Relaxed structures from a DFT study of these cases:
- the reaction OH* + Hacac → acac* + H2O (Hacac = acetylacetone (enol)) on amorphous Al2O3 with 7.2 OH per nm²
- the reaction Hacac → acac* + H* (by O-H scission; Hacac = acetylacetone (enol)) on amorphous Al2O3 with 7.2 OH per nm²
- acetylacetone (enol) adsorbed on amorphous Al2O3 with 7.2 OH per nm²

They can include metastable forms and reference structures, such as a clean host or a free molecule. Learned potentials proposed many of the starting structures, and made any amorphous part.

A slab (Al36C5H22O63), relaxed in r2SCAN+rVV10 with the first 52 atoms held:
126
Lattice="10.3634 0 0 -0.0736 10.699 0 0 0 32.5" pbc="T T F"
H 0.559 4.656 6
H 9.607 0.713 6.198
H 5.632 10.403 6.731
O 0.467 5.129 6.828
O 9.748 10.666 6.761
H 9.216 6.821 7.071
O 5.081 10.394 7.52
H 5.85 3.325 7.611
H 1.074 0.032 7.696
O 8.667 6.339 7.703
O 9.895 2.857 7.856
O 7.309 9.059 7.923
O 7.394 1.112 8.008
O 5.21 2.731 8.013
O 2.407 3.369 8.13
Al 9.449 4.684 8.081
Al 1.776 5.05 8.104
O 2.843 6.349 8.106
Al 8.641 10.293 8.097
O 1.708 0.529 8.281
Al 1.059 2.227 8.485
Al 5.694 1.061 8.626
O 7.882 4.029 8.639
O 9.609 8.793 8.656
Al 8.473 2.212 8.85
Al 5.698 9.097 8.78
Al 8.071 7.672 8.858
O 3.776 9.044 9.201
Al 3.864 3.176 9.336
O 0.419 4.942 9.326
O 9.387 0.712 9.424
Al 3.141 7.388 9.432
O 4.031 1.361 9.509
O 6.329 7.542 9.528
Al 2.936 10.63 9.5
O 5.972 10.427 9.972
Al 6.879 4.149 10.114
O 0.801 2.328 10.245
O 5.134 4.168 10.174
Al 10.305 8.272 10.16
O 1.593 7.613 10.329
O 9.011 7.104 10.36
O 7.605 2.534 10.503
O 2.728 4.054 10.619
Al 0.226 0.58 10.739
O 4.096 6.629 10.674
Al 0.954 4.024 10.782
O 1.936 10.629 10.955
O 7.274 5.504 11.122
Al 5.875 6.843 11.183
O 9.971 9.604 11.252
Al 4.009 4.947 11.604
Al 5.904 10.118 11.642
Al 8.888 5.944 11.72
O 10.038 4.543 11.947
Al 8.036 1.821 12.083
Al 1.988 7.257 12.077
O 9.754 1.318 12.217
O 6.383 8.444 12.201
O 4.4 10.528 12.495
O 6.889 0.573 12.58
O 2.477 5.64 12.567
O 5.229 5.977 12.615
O 0.259 7.411 12.643
O 4.536 3.55 12.743
Al 2.565 10.391 12.683
Al 10.105 9.115 12.897
O 2.74 8.526 13.051
O 7.702 3.129 13.202
O 2.32 1.427 13.334
O 8.593 5.94 13.537
O 0.894 10.218 13.528
Al 0.42 1.201 13.709
Al 3.514 2.592 13.824
Al 6.043 3.341 13.752
Al 9.568 4.356 13.813
Al 7.069 8.463 13.887
Al 5.37 0.232 14.028
O 8.817 8.643 13.97
O 0.264 2.918 14.324
Al 2.257 5.34 14.308
Al 5.137 6.131 14.316
Al 9.942 7 14.431
O 5.098 1.91 14.489
O 0.536 5.482 14.524
H 1.171 3.259 14.654
O 2.658 3.737 14.812
O 6.629 9.973 14.782
O 6.026 4.695 14.878
O 3.486 6.567 14.871
O 6.465 7.149 14.868
Al 2.84 8.328 14.917
O 3.894 9.98 14.896
O 9.466 0.892 14.96
O 0.973 8.037 15.142
O 8.638 4.129 15.418
Al 7.587 5.628 15.406
Al 8.074 10.625 15.618
Al 9.183 2.491 15.867
O 8.934 6.783 15.95
H 0.693 8.58 15.887
H 3.842 10.137 15.851
O 7.634 1.516 16.346
H 8.699 7.628 16.38
O 3.001 8.629 16.685
H 6.824 1.805 16.776
O 8.549 9.427 16.8
H 2.943 3.021 17.116
O 6.87 5.481 17.221
O 10.217 2.494 17.253
H 6.412 3.975 17.283
H 2.556 8.013 17.267
H 4.985 7.971 17.382
O 5.721 3.265 17.487
H 0.063 3.356 17.611
H 6.761 7.986 17.605
H 8.981 9.755 17.591
C 5.837 6.058 17.729
C 4.66 3.923 17.897
C 5.83 7.528 17.927
C 3.444 3.106 18.089
C 4.71 5.292 18.085
H 3.697 2.101 18.427
H 3.835 5.797 18.466
H 2.749 3.575 18.782
H 5.652 7.742 18.985

A slab (Al36C5H22O63), relaxed in r2SCAN+rVV10 with the first 52 atoms held:
126
Lattice="10.3634 0 0 -0.0736 10.699 0 0 0 32.5" pbc="T T F"
H 0.559 4.656 6
H 9.607 0.713 6.198
H 5.632 10.403 6.731
O 0.467 5.129 6.828
O 9.748 10.666 6.761
H 9.216 6.821 7.071
O 5.081 10.394 7.52
H 5.85 3.325 7.611
H 1.074 0.032 7.696
O 8.667 6.339 7.703
O 9.895 2.857 7.856
O 7.309 9.059 7.923
O 7.394 1.112 8.008
O 5.21 2.731 8.013
O 2.407 3.369 8.13
Al 9.449 4.684 8.081
Al 1.776 5.05 8.104
O 2.843 6.349 8.106
Al 8.641 10.293 8.097
O 1.708 0.529 8.281
Al 1.059 2.227 8.485
Al 5.694 1.061 8.626
O 7.882 4.029 8.639
O 9.609 8.793 8.656
Al 8.473 2.212 8.85
Al 5.698 9.097 8.78
Al 8.071 7.672 8.858
O 3.776 9.044 9.201
Al 3.864 3.176 9.336
O 0.419 4.942 9.326
O 9.387 0.712 9.424
Al 3.141 7.388 9.432
O 4.031 1.361 9.509
O 6.329 7.542 9.528
Al 2.936 10.63 9.5
O 5.972 10.427 9.972
Al 6.879 4.149 10.114
O 0.801 2.328 10.245
O 5.134 4.168 10.174
Al 10.305 8.272 10.16
O 1.593 7.613 10.329
O 9.011 7.104 10.36
O 7.605 2.534 10.503
O 2.728 4.054 10.619
Al 0.226 0.58 10.739
O 4.096 6.629 10.674
Al 0.954 4.024 10.782
O 1.936 10.629 10.955
O 7.274 5.504 11.122
Al 5.875 6.843 11.183
O 9.971 9.604 11.252
Al 4.009 4.947 11.604
Al 5.903 10.116 11.642
Al 8.887 5.944 11.72
O 10.04 4.545 11.948
Al 8.037 1.818 12.081
Al 1.99 7.262 12.079
O 9.754 1.318 12.219
O 6.378 8.441 12.204
O 4.398 10.525 12.496
O 6.894 0.567 12.577
O 2.479 5.645 12.567
O 5.24 5.962 12.616
O 4.522 3.547 12.735
O 0.267 7.422 12.651
Al 2.56 10.395 12.686
Al 10.101 9.122 12.898
O 2.744 8.529 13.055
O 7.696 3.132 13.191
O 2.315 1.429 13.336
O 8.598 5.948 13.534
O 0.889 10.223 13.532
Al 0.413 1.205 13.717
Al 6.036 3.331 13.716
Al 3.507 2.593 13.831
Al 9.575 4.369 13.815
Al 7.071 8.463 13.887
Al 5.361 0.228 14.029
O 8.817 8.642 13.969
O 0.262 2.923 14.332
Al 2.257 5.341 14.308
Al 5.139 6.124 14.314
Al 9.948 7.01 14.43
O 5.101 1.909 14.466
O 0.537 5.488 14.525
H 1.172 3.262 14.662
O 2.653 3.74 14.813
O 6.622 9.971 14.786
O 6.006 4.663 14.893
O 3.495 6.559 14.87
O 6.47 7.136 14.859
Al 2.853 8.324 14.919
O 3.884 9.988 14.903
O 9.446 0.906 14.966
O 0.991 8.034 15.146
O 8.638 4.144 15.411
Al 7.592 5.641 15.435
Al 8.05 10.647 15.631
Al 9.176 2.509 15.871
H 3.851 10.133 15.861
O 8.946 6.8 15.958
H 0.755 8.476 15.969
O 7.607 1.552 16.34
H 8.697 7.649 16.374
H 5.706 3.883 16.458
O 3.037 8.59 16.689
H 6.83 1.838 16.826
O 8.511 9.455 16.822
O 5.204 3.292 17.081
O 6.806 5.516 17.154
O 10.206 2.502 17.259
H 2.715 7.888 17.256
H 5.131 8.014 17.455
H 9.028 9.776 17.563
H 2.623 3.059 17.683
H -0.001 3.356 17.664
C 5.865 6.068 17.795
H 6.869 7.963 17.843
C 4.491 4.002 17.933
C 5.9 7.529 18.075
C 4.749 5.316 18.251
C 3.343 3.245 18.488
H 3.678 2.267 18.838
H 4.04 5.815 18.897
H 5.623 7.727 19.113
H 2.854 3.779 19.299

A slab (Al36C5H22O63), relaxed in r2SCAN+rVV10 with the first 52 atoms held:
126
Lattice="10.3634 0 0 -0.0736 10.699 0 0 0 32.5" pbc="T T F"
H 0.559 4.656 6
H 9.607 0.713 6.198
H 5.632 10.403 6.731
O 0.467 5.129 6.828
O 9.748 10.666 6.761
H 9.216 6.821 7.071
O 5.081 10.394 7.52
H 5.85 3.325 7.611
H 1.074 0.032 7.696
O 8.667 6.339 7.703
O 9.895 2.857 7.856
O 7.309 9.059 7.923
O 7.394 1.112 8.008
O 5.21 2.731 8.013
O 2.407 3.369 8.13
Al 9.449 4.684 8.081
Al 1.776 5.05 8.104
O 2.843 6.349 8.106
Al 8.641 10.293 8.097
O 1.708 0.529 8.281
Al 1.059 2.227 8.485
Al 5.694 1.061 8.626
O 7.882 4.029 8.639
O 9.609 8.793 8.656
Al 8.473 2.212 8.85
Al 5.698 9.097 8.78
Al 8.071 7.672 8.858
O 3.776 9.044 9.201
Al 3.864 3.176 9.336
O 0.419 4.942 9.326
O 9.387 0.712 9.424
Al 3.141 7.388 9.432
O 4.031 1.361 9.509
O 6.329 7.542 9.528
Al 2.936 10.63 9.5
O 5.972 10.427 9.972
Al 6.879 4.149 10.114
O 0.801 2.328 10.245
O 5.134 4.168 10.174
Al 10.305 8.272 10.16
O 1.593 7.613 10.329
O 9.011 7.104 10.36
O 7.605 2.534 10.503
O 2.728 4.054 10.619
Al 0.226 0.58 10.739
O 4.096 6.629 10.674
Al 0.954 4.024 10.782
O 1.936 10.629 10.955
O 7.274 5.504 11.122
Al 5.875 6.843 11.183
O 9.971 9.604 11.252
Al 4.009 4.947 11.604
Al 5.888 10.124 11.642
Al 8.893 5.932 11.698
O 10.048 4.543 11.946
Al 8.019 1.817 12.086
Al 1.987 7.265 12.082
O 9.741 1.318 12.218
O 6.371 8.45 12.192
O 4.391 10.529 12.504
O 6.884 0.562 12.577
O 2.475 5.648 12.571
O 5.235 5.97 12.616
O 0.262 7.416 12.658
Al 2.554 10.395 12.697
O 4.521 3.56 12.756
Al 10.092 9.12 12.897
O 2.728 8.532 13.065
O 7.649 3.126 13.182
O 2.312 1.423 13.335
O 8.605 5.916 13.51
O 0.874 10.221 13.539
Al 0.392 1.199 13.725
Al 3.494 2.594 13.827
Al 6.018 3.334 13.769
Al 9.652 4.339 13.806
Al 7.061 8.508 13.872
Al 5.346 0.241 14.045
O 8.809 8.609 13.954
O 0.307 2.914 14.304
Al 2.26 5.36 14.316
Al 5.126 6.147 14.316
Al 9.952 7.024 14.448
O 5.073 1.919 14.5
O 0.535 5.492 14.529
H 1.217 3.246 14.649
O 2.654 3.753 14.807
O 6.484 7.149 14.809
O 6.614 9.992 14.783
O 6.049 4.72 14.895
O 3.496 6.577 14.872
Al 2.819 8.331 14.937
O 3.854 10.003 14.901
O 9.408 0.925 14.964
Al 7.639 5.629 15.091
O 0.967 8.023 15.163
O 8.64 4.124 15.358
Al 8.032 10.651 15.677
H 3.708 10.248 15.828
Al 9.108 2.496 15.912
O 8.853 6.733 15.939
H 0.896 8.152 16.119
H 8.572 7.587 16.333
O 7.603 1.525 16.423
O 2.789 8.548 16.704
H 3.981 3.907 16.766
O 8.461 9.376 16.781
H 6.901 1.633 17.103
H 5.712 3.74 17.169
O 10.187 2.547 17.262
H 3.548 8.497 17.284
C 4.697 3.568 17.516
H 0.041 3.416 17.603
H 8.891 9.604 17.606
H 2.314 2.263 17.717
C 4.485 2.128 17.842
C 3.158 1.638 17.977
O 5.488 1.383 18.053
H 1.389 9.608 18.311
H 0.805 0.58 18.444
H 4.53 4.152 18.427
C 2.918 0.4 18.527
H 4.755 0.108 18.637
C 1.486 10.579 18.802
O 3.84 10.303 18.881
H 1.37 10.422 19.878

A slab (Al36C5H22O63), relaxed in r2SCAN+rVV10 with the first 52 atoms held:
126
Lattice="10.3634 0 0 -0.0736 10.699 0 0 0 32.5" pbc="T T F"
H 0.559 4.656 6
H 9.607 0.713 6.198
H 5.632 10.403 6.731
O 0.467 5.129 6.828
O 9.748 10.666 6.761
H 9.216 6.821 7.071
O 5.081 10.394 7.52
H 5.85 3.325 7.611
H 1.074 0.032 7.696
O 8.667 6.339 7.703
O 9.895 2.857 7.856
O 7.309 9.059 7.923
O 7.394 1.112 8.008
O 5.21 2.731 8.013
O 2.407 3.369 8.13
Al 9.449 4.684 8.081
Al 1.776 5.05 8.104
O 2.843 6.349 8.106
Al 8.641 10.293 8.097
O 1.708 0.529 8.281
Al 1.059 2.227 8.485
Al 5.694 1.061 8.626
O 7.882 4.029 8.639
O 9.609 8.793 8.656
Al 8.473 2.212 8.85
Al 5.698 9.097 8.78
Al 8.071 7.672 8.858
O 3.776 9.044 9.201
Al 3.864 3.176 9.336
O 0.419 4.942 9.326
O 9.387 0.712 9.424
Al 3.141 7.388 9.432
O 4.031 1.361 9.509
O 6.329 7.542 9.528
Al 2.936 10.63 9.5
O 5.972 10.427 9.972
Al 6.879 4.149 10.114
O 0.801 2.328 10.245
O 5.134 4.168 10.174
Al 10.305 8.272 10.16
O 1.593 7.613 10.329
O 9.011 7.104 10.36
O 7.605 2.534 10.503
O 2.728 4.054 10.619
Al 0.226 0.58 10.739
O 4.096 6.629 10.674
Al 0.954 4.024 10.782
O 1.936 10.629 10.955
O 7.274 5.504 11.122
Al 5.875 6.843 11.183
O 9.971 9.604 11.252
Al 4.009 4.947 11.604
Al 5.903 10.118 11.643
Al 8.887 5.943 11.721
O 10.039 4.544 11.947
Al 8.039 1.818 12.081
Al 1.99 7.262 12.078
O 9.755 1.319 12.219
O 6.377 8.441 12.203
O 4.398 10.525 12.497
O 6.895 0.568 12.575
O 2.478 5.644 12.565
O 5.24 5.961 12.615
O 4.523 3.547 12.735
O 0.268 7.422 12.652
Al 2.559 10.394 12.687
Al 10.099 9.122 12.898
O 2.745 8.529 13.055
O 7.698 3.134 13.191
O 2.314 1.429 13.336
O 8.597 5.947 13.534
O 0.888 10.222 13.532
Al 0.411 1.204 13.719
Al 6.036 3.328 13.717
Al 3.506 2.593 13.831
Al 9.572 4.367 13.814
Al 7.069 8.462 13.886
Al 5.355 0.226 14.032
O 8.815 8.64 13.966
O 0.258 2.921 14.337
Al 2.255 5.339 14.306
Al 5.139 6.121 14.313
Al 9.949 7.009 14.429
O 5.1 1.908 14.467
O 0.535 5.485 14.522
H 1.168 3.261 14.666
O 2.652 3.74 14.812
O 6.618 9.971 14.783
O 6.006 4.66 14.896
O 3.495 6.554 14.866
O 6.469 7.134 14.858
Al 2.856 8.32 14.917
O 3.877 9.991 14.904
O 9.441 0.905 14.967
O 0.997 8.031 15.146
O 8.636 4.145 15.413
Al 7.593 5.642 15.435
Al 8.042 10.651 15.633
Al 9.172 2.509 15.87
H 3.852 10.126 15.864
O 8.946 6.803 15.956
H 0.777 8.43 15.995
O 7.596 1.559 16.33
H 5.687 3.901 16.45
H 8.693 7.652 16.37
O 3.055 8.57 16.687
H 6.818 1.847 16.813
O 8.496 9.46 16.825
O 5.182 3.317 17.078
O 6.809 5.526 17.156
H 2.789 7.839 17.246
O 10.198 2.492 17.263
H 5.179 8.049 17.464
H 9.023 9.777 17.561
H 2.612 3.076 17.704
H 10.316 3.332 17.706
C 5.87 6.087 17.792
C 4.476 4.034 17.928
H 6.909 7.961 17.871
C 5.929 7.544 18.089
C 4.739 5.35 18.234
C 3.333 3.285 18.502
H 3.676 2.317 18.873
H 4.035 5.856 18.881
H 5.645 7.738 19.125
H 2.845 3.833 19.303

A slab (Al36C5H22O63), relaxed in r2SCAN+rVV10 with the first 52 atoms held:
126
Lattice="10.3634 0 0 -0.0736 10.699 0 0 0 32.5" pbc="T T F"
H 0.559 4.656 6
H 9.607 0.713 6.198
H 5.632 10.403 6.731
O 0.467 5.129 6.828
O 9.748 10.666 6.761
H 9.216 6.821 7.071
O 5.081 10.394 7.52
H 5.85 3.325 7.611
H 1.074 0.032 7.696
O 8.667 6.339 7.703
O 9.895 2.857 7.856
O 7.309 9.059 7.923
O 7.394 1.112 8.008
O 5.21 2.731 8.013
O 2.407 3.369 8.13
Al 9.449 4.684 8.081
Al 1.776 5.05 8.104
O 2.843 6.349 8.106
Al 8.641 10.293 8.097
O 1.708 0.529 8.281
Al 1.059 2.227 8.485
Al 5.694 1.061 8.626
O 7.882 4.029 8.639
O 9.609 8.793 8.656
Al 8.473 2.212 8.85
Al 5.698 9.097 8.78
Al 8.071 7.672 8.858
O 3.776 9.044 9.201
Al 3.864 3.176 9.336
O 0.419 4.942 9.326
O 9.387 0.712 9.424
Al 3.141 7.388 9.432
O 4.031 1.361 9.509
O 6.329 7.542 9.528
Al 2.936 10.63 9.5
O 5.972 10.427 9.972
Al 6.879 4.149 10.114
O 0.801 2.328 10.245
O 5.134 4.168 10.174
Al 10.305 8.272 10.16
O 1.593 7.613 10.329
O 9.011 7.104 10.36
O 7.605 2.534 10.503
O 2.728 4.054 10.619
Al 0.226 0.58 10.739
O 4.096 6.629 10.674
Al 0.954 4.024 10.782
O 1.936 10.629 10.955
O 7.274 5.504 11.122
Al 5.875 6.843 11.183
O 9.971 9.604 11.252
Al 4.009 4.947 11.604
Al 5.884 10.121 11.642
Al 8.891 5.932 11.702
O 10.053 4.541 11.956
Al 8.015 1.816 12.089
Al 1.986 7.269 12.079
O 9.746 1.328 12.215
O 6.367 8.452 12.199
O 4.383 10.538 12.499
O 6.885 0.554 12.577
O 2.47 5.649 12.557
O 5.234 5.971 12.621
O 0.268 7.424 12.664
Al 2.548 10.395 12.687
O 4.516 3.566 12.769
Al 10.086 9.124 12.897
O 2.734 8.533 13.055
O 7.636 3.12 13.184
O 2.302 1.425 13.329
O 8.609 5.923 13.511
O 0.878 10.217 13.532
Al 0.393 1.195 13.722
Al 3.489 2.588 13.827
Al 6.014 3.33 13.785
Al 9.666 4.355 13.814
Al 7.059 8.513 13.883
Al 5.338 0.235 14.04
O 8.81 8.605 13.954
Al 2.26 5.357 14.296
Al 5.13 6.137 14.327
O 0.291 2.903 14.377
O 5.065 1.91 14.5
O 0.542 5.508 14.527
Al 9.954 7.038 14.454
H 1.237 3.247 14.681
O 2.615 3.743 14.782
O 6.485 7.148 14.814
O 6.609 10.002 14.796
O 9.406 0.898 14.933
O 6.051 4.714 14.913
O 3.489 6.567 14.859
Al 2.843 8.325 14.918
O 3.874 9.976 14.901
Al 7.643 5.627 15.098
O 0.988 8.036 15.179
O 8.653 4.137 15.349
Al 8.013 10.694 15.686
Al 9.175 2.505 15.858
O 8.856 6.745 15.943
H 3.882 10.037 15.873
H 0.909 8.207 16.127
H 8.557 7.595 16.331
O 7.637 1.591 16.404
O 2.98 8.544 16.703
O 8.415 9.418 16.802
H 6.88 1.956 16.928
H 2.116 5.877 17.128
O 10.256 2.525 17.217
H 3.415 7.847 17.196
H 5.333 0.187 17.401
H 5.131 4.201 17.522
H 1.171 4.389 17.49
O 4.386 4.892 17.543
H 8.971 9.627 17.554
O 5.642 2.737 17.663
C 3.281 4.2 17.711
C 4.538 2.13 17.827
C 2.033 4.996 17.768
H 3.602 0.171 17.858
H 2.373 2.297 17.943
C 3.311 2.826 17.858
C 4.567 0.647 18.03
H 9.876 2.475 18.093
H 1.891 5.362 18.79
H 4.858 0.443 19.065

A slab (Al36C5H22O63), relaxed in r2SCAN+rVV10 with the first 52 atoms held:
126
Lattice="10.3634 0 0 -0.0736 10.699 0 0 0 32.5" pbc="T T F"
H 0.559 4.656 6
H 9.607 0.713 6.198
H 5.632 10.403 6.731
O 0.467 5.129 6.828
O 9.748 10.666 6.761
H 9.216 6.821 7.071
O 5.081 10.394 7.52
H 5.85 3.325 7.611
H 1.074 0.032 7.696
O 8.667 6.339 7.703
O 9.895 2.857 7.856
O 7.309 9.059 7.923
O 7.394 1.112 8.008
O 5.21 2.731 8.013
O 2.407 3.369 8.13
Al 9.449 4.684 8.081
Al 1.776 5.05 8.104
O 2.843 6.349 8.106
Al 8.641 10.293 8.097
O 1.708 0.529 8.281
Al 1.059 2.227 8.485
Al 5.694 1.061 8.626
O 7.882 4.029 8.639
O 9.609 8.793 8.656
Al 8.473 2.212 8.85
Al 5.698 9.097 8.78
Al 8.071 7.672 8.858
O 3.776 9.044 9.201
Al 3.864 3.176 9.336
O 0.419 4.942 9.326
O 9.387 0.712 9.424
Al 3.141 7.388 9.432
O 4.031 1.361 9.509
O 6.329 7.542 9.528
Al 2.936 10.63 9.5
O 5.972 10.427 9.972
Al 6.879 4.149 10.114
O 0.801 2.328 10.245
O 5.134 4.168 10.174
Al 10.305 8.272 10.16
O 1.593 7.613 10.329
O 9.011 7.104 10.36
O 7.605 2.534 10.503
O 2.728 4.054 10.619
Al 0.226 0.58 10.739
O 4.096 6.629 10.674
Al 0.954 4.024 10.782
O 1.936 10.629 10.955
O 7.274 5.504 11.122
Al 5.875 6.843 11.183
O 9.971 9.604 11.252
Al 4.009 4.947 11.604
Al 5.89 10.121 11.646
Al 8.888 5.931 11.696
O 10.054 4.554 11.946
Al 8.019 1.814 12.086
Al 1.993 7.275 12.086
O 9.745 1.317 12.22
O 6.376 8.446 12.194
O 4.39 10.518 12.521
O 6.9 0.548 12.567
O 2.475 5.653 12.561
O 5.236 5.969 12.613
O 0.279 7.44 12.675
Al 2.549 10.396 12.692
O 4.515 3.566 12.771
Al 10.087 9.136 12.897
O 2.743 8.533 13.08
O 7.635 3.118 13.177
O 2.321 1.415 13.345
O 8.619 5.938 13.504
O 0.877 10.225 13.537
Al 0.397 1.208 13.729
Al 3.497 2.588 13.844
Al 6.015 3.321 13.782
Al 9.677 4.364 13.805
Al 7.068 8.513 13.877
O 8.819 8.624 13.97
Al 5.331 0.219 14.064
O 0.321 2.931 14.282
Al 2.268 5.347 14.3
Al 5.14 6.129 14.313
O 5.069 1.9 14.493
O 0.552 5.518 14.536
Al 9.968 7.048 14.453
H 1.231 3.25 14.647
O 2.654 3.752 14.812
O 6.489 7.145 14.804
O 6.618 9.996 14.782
O 6.055 4.712 14.907
O 3.505 6.551 14.867
Al 2.863 8.311 14.941
O 9.437 0.935 14.985
O 3.873 9.942 14.972
Al 7.647 5.636 15.084
O 1.002 8.053 15.197
O 8.65 4.146 15.327
Al 8.03 10.677 15.682
Al 9.088 2.52 15.905
O 8.864 6.748 15.937
H 3.951 10.194 15.915
H 0.876 8.183 16.145
H 8.581 7.602 16.33
O 7.595 1.559 16.381
O 3.007 8.306 16.77
O 8.508 9.399 16.767
H 6.814 1.8 16.947
H 1.115 10.4 16.88
H 3.892 4.469 16.966
H 3.231 7.452 17.143
O 10.126 2.696 17.273
H 10.303 3.603 17.524
H 3.393 9.512 17.535
O 5.462 1.934 17.745
H 8.527 9.581 17.708
O 3.757 10.456 17.719
C 2.848 0.644 17.831
C 4.41 2.583 17.814
C 4.442 4.092 17.833
H 5.469 4.448 17.805
C 1.456 0.107 17.863
C 3.105 1.982 17.884
H 2.244 2.633 17.943
H 0.741 0.893 18.095
H 1.312 9.983 18.58
H 3.942 4.466 18.731

A slab (Al36C5H22O63), relaxed in r2SCAN+rVV10 with the first 52 atoms held:
126
Lattice="10.3634 0 0 -0.0736 10.699 0 0 0 32.5" pbc="T T F"
H 0.559 4.656 6
H 9.607 0.713 6.198
H 5.632 10.403 6.731
O 0.467 5.129 6.828
O 9.748 10.666 6.761
H 9.216 6.821 7.071
O 5.081 10.394 7.52
H 5.85 3.325 7.611
H 1.074 0.032 7.696
O 8.667 6.339 7.703
O 9.895 2.857 7.856
O 7.309 9.059 7.923
O 7.394 1.112 8.008
O 5.21 2.731 8.013
O 2.407 3.369 8.13
Al 9.449 4.684 8.081
Al 1.776 5.05 8.104
O 2.843 6.349 8.106
Al 8.641 10.293 8.097
O 1.708 0.529 8.281
Al 1.059 2.227 8.485
Al 5.694 1.061 8.626
O 7.882 4.029 8.639
O 9.609 8.793 8.656
Al 8.473 2.212 8.85
Al 5.698 9.097 8.78
Al 8.071 7.672 8.858
O 3.776 9.044 9.201
Al 3.864 3.176 9.336
O 0.419 4.942 9.326
O 9.387 0.712 9.424
Al 3.141 7.388 9.432
O 4.031 1.361 9.509
O 6.329 7.542 9.528
Al 2.936 10.63 9.5
O 5.972 10.427 9.972
Al 6.879 4.149 10.114
O 0.801 2.328 10.245
O 5.134 4.168 10.174
Al 10.305 8.272 10.16
O 1.593 7.613 10.329
O 9.011 7.104 10.36
O 7.605 2.534 10.503
O 2.728 4.054 10.619
Al 0.226 0.58 10.739
O 4.096 6.629 10.674
Al 0.954 4.024 10.782
O 1.936 10.629 10.955
O 7.274 5.504 11.122
Al 5.875 6.843 11.183
O 9.971 9.604 11.252
Al 4.009 4.947 11.604
Al 8.892 5.95 11.704
Al 5.915 10.148 11.655
O 10.008 4.506 11.917
Al 8.061 1.842 12.094
Al 1.976 7.244 12.07
O 9.77 1.328 12.217
O 6.371 8.451 12.19
O 4.401 10.527 12.517
O 6.901 0.623 12.56
O 2.439 5.62 12.556
O 5.221 5.975 12.616
O 0.241 7.389 12.626
Al 2.563 10.366 12.677
O 4.554 3.556 12.773
Al 10.085 9.092 12.899
O 2.743 8.501 13.042
O 2.303 1.412 13.328
O 7.796 3.135 13.326
O 8.572 5.918 13.485
O 0.905 10.178 13.502
Al 0.433 1.155 13.702
Al 9.47 4.315 13.73
Al 3.495 2.585 13.822
Al 6.051 3.322 13.811
Al 7.03 8.438 13.879
O 8.784 8.61 13.959
Al 5.298 0.205 14.089
Al 2.183 5.313 14.297
Al 5.091 6.104 14.317
O 0.155 2.87 14.381
Al 9.872 6.952 14.4
O 5.08 1.902 14.504
O 0.449 5.409 14.509
H 1.085 3.236 14.681
O 6.598 9.962 14.748
O 2.555 3.697 14.761
O 9.494 0.746 14.928
O 6.028 4.694 14.912
O 3.434 6.517 14.857
O 6.384 7.162 14.882
Al 2.796 8.282 14.905
O 3.831 9.974 14.914
O 0.934 7.962 15.105
O 8.664 4.176 15.594
Al 8.058 10.544 15.616
Al 7.377 5.716 15.658
Al 9.235 2.312 15.841
O 8.884 6.743 15.937
H 3.791 10.043 15.884
H 0.758 8.305 15.991
H 9.357 4.554 16.17
O 7.703 1.453 16.339
H 8.685 7.592 16.398
O 2.925 8.579 16.662
H 6.954 1.921 16.826
O 8.496 9.308 16.767
O 10.332 2.632 17.126
H 3.146 2.825 17.059
H 2.915 7.823 17.248
O 6.856 5.801 17.353
O 6.193 3.071 17.454
H 4.216 1.514 17.633
H 5.371 7.976 17.645
H 8.456 9.499 17.704
C 3.889 2.537 17.809
C 5.06 3.483 17.752
C 5.697 5.89 17.937
H 10.133 2.415 18.035
C 4.806 4.854 18.085
H 3.842 5.085 18.521
C 5.387 7.256 18.468
H 3.392 2.598 18.78
H 4.44 7.298 19.005
H 6.192 7.554 19.144
